Relaxed structures: F-43m ScPtSb(100) on Fm-3m KBr(100)

2 cells of ScPtSb(100) on 2 of KBr(100), with [001] along [001]; the film is strained by +3.3% and +3.3% in the plane and −3.0% along its normal. The learned potential PET-MAD placed the film on the substrate, for up to three pairs of terminations. DFT then relaxed up to 6 Å on each side of the interface, with the rest of the substrate held and the rest of the film rigid, and the same atoms of each slab alone.

The interface (12 Br, 12 K, 14 Pt, 14 Sb and 14 Sc atoms), relaxed in r2SCAN+rVV10:
66
Lattice="4.6282 4.6282 0 -4.6282 4.6282 0 0 0 53.76" pbc="T T F"
K -2.313 2.314 7.382
Br 0 4.626 7.365
K -2.313 6.942 7.382
Br 0 9.254 7.365
Br 2.309 2.313 10.646
K -4.617 4.636 10.636
K 0.012 4.636 10.636
Br 2.309 6.941 10.646
Br 0 0 13.916
K -2.314 2.314 13.916
K 2.314 2.314 13.916
Br 0 4.628 13.916
K 0 0 17.189
Br -2.314 2.314 17.189
Br 2.314 2.314 17.189
K 0 4.628 17.189
Br -0.003 0.006 20.43
Br -0.003 4.608 20.43
K -2.304 6.935 20.491
K 2.299 6.935 20.492
K 0.003 4.591 23.636
K 0.004 9.238 23.635
Br -2.24 6.915 23.899
Br 2.248 6.914 23.9
Pt 0.006 2.282 26.065
Sb 0.005 4.739 27.017
Sc -2.223 6.91 27.02
Sc 2.234 6.91 27.02
Sb 0.005 9.081 27.016
Pt -2.309 4.595 28.59
Pt 2.32 4.595 28.59
Sc 0.005 4.59 30.091
Sb -2.31 6.909 30.098
Sb 2.321 6.909 30.098
Sc 0.005 9.229 30.091
Pt 0.005 2.281 31.63
Pt 0.005 6.909 31.63
Sb 0.007 4.595 33.167
Sc -2.307 6.91 33.168
Sc 2.321 6.91 33.168
Sb 0.007 9.223 33.167
Pt -2.309 4.595 34.704
Pt 2.319 4.595 34.704
Sc 0.007 4.595 36.243
Sb -2.307 6.909 36.242
Sb 2.321 6.909 36.242
Sc 0.007 9.224 36.243
Pt 0.005 2.281 37.779
Pt 0.005 6.909 37.779
Sb 0.007 4.595 39.317
Sc -2.307 6.91 39.317
Sc 2.321 6.91 39.317
Sb 0.007 9.223 39.317
Pt -2.309 4.595 40.853
Pt 2.319 4.595 40.853
Sc 0.006 4.598 42.398
Sb -2.303 6.912 42.363
Sb 2.325 6.908 42.363
Sc 0.012 9.226 42.397
Pt 0.008 2.286 43.904
Pt 0.006 6.914 43.905
Sc -2.3 2.333 45.366
Sc -2.302 6.867 45.369
Sb -4.454 4.6 45.556
Sb -0.141 4.602 45.559
Pt 2.326 4.604 46.433

The strained slab of F-43m ScPtSb(100) alone (14 Pt, 14 Sb and 14 Sc atoms), relaxed in r2SCAN+rVV10:
42
Lattice="4.6282 4.6282 0 -4.6282 4.6282 0 0 0 33.6" pbc="T T F"
Pt 0.01 2.277 6.623
Sb 0.01 4.753 7.477
Sb 0.01 9.057 7.477
Sc -2.25 6.905 7.66
Sc 2.269 6.905 7.659
Pt -2.304 4.59 9.163
Pt 2.324 4.59 9.163
Sc 0.01 4.586 10.627
Sc 0.01 9.223 10.628
Sb -2.305 6.905 10.674
Sb 2.326 6.904 10.674
Pt 0.01 2.276 12.189
Pt 0.01 6.904 12.189
Sb 0.012 4.59 13.727
Sc -2.303 6.904 13.727
Sc 2.326 6.904 13.727
Sb 0.011 9.218 13.727
Pt -2.304 4.59 15.263
Pt 2.324 4.59 15.263
Sc 0.011 4.59 16.802
Sb -2.303 6.904 16.801
Sb 2.326 6.904 16.801
Sc 0.012 9.219 16.802
Pt 0.01 2.276 18.338
Pt 0.01 6.904 18.338
Sb 0.012 4.59 19.876
Sc -2.303 6.904 19.877
Sc 2.326 6.904 19.877
Sb 0.011 9.218 19.876
Pt -2.304 4.59 21.412
Pt 2.324 4.59 21.412
Sb -2.298 6.907 22.922
Sb 2.33 6.903 22.922
Sc 0.011 4.593 22.957
Sc 0.016 9.221 22.956
Pt 0.013 2.28 24.463
Pt 0.011 6.909 24.464
Sc -2.296 2.328 25.925
Sc -2.297 6.862 25.928
Sb -4.45 4.595 26.115
Sb -0.136 4.597 26.118
Pt 2.331 4.598 26.992
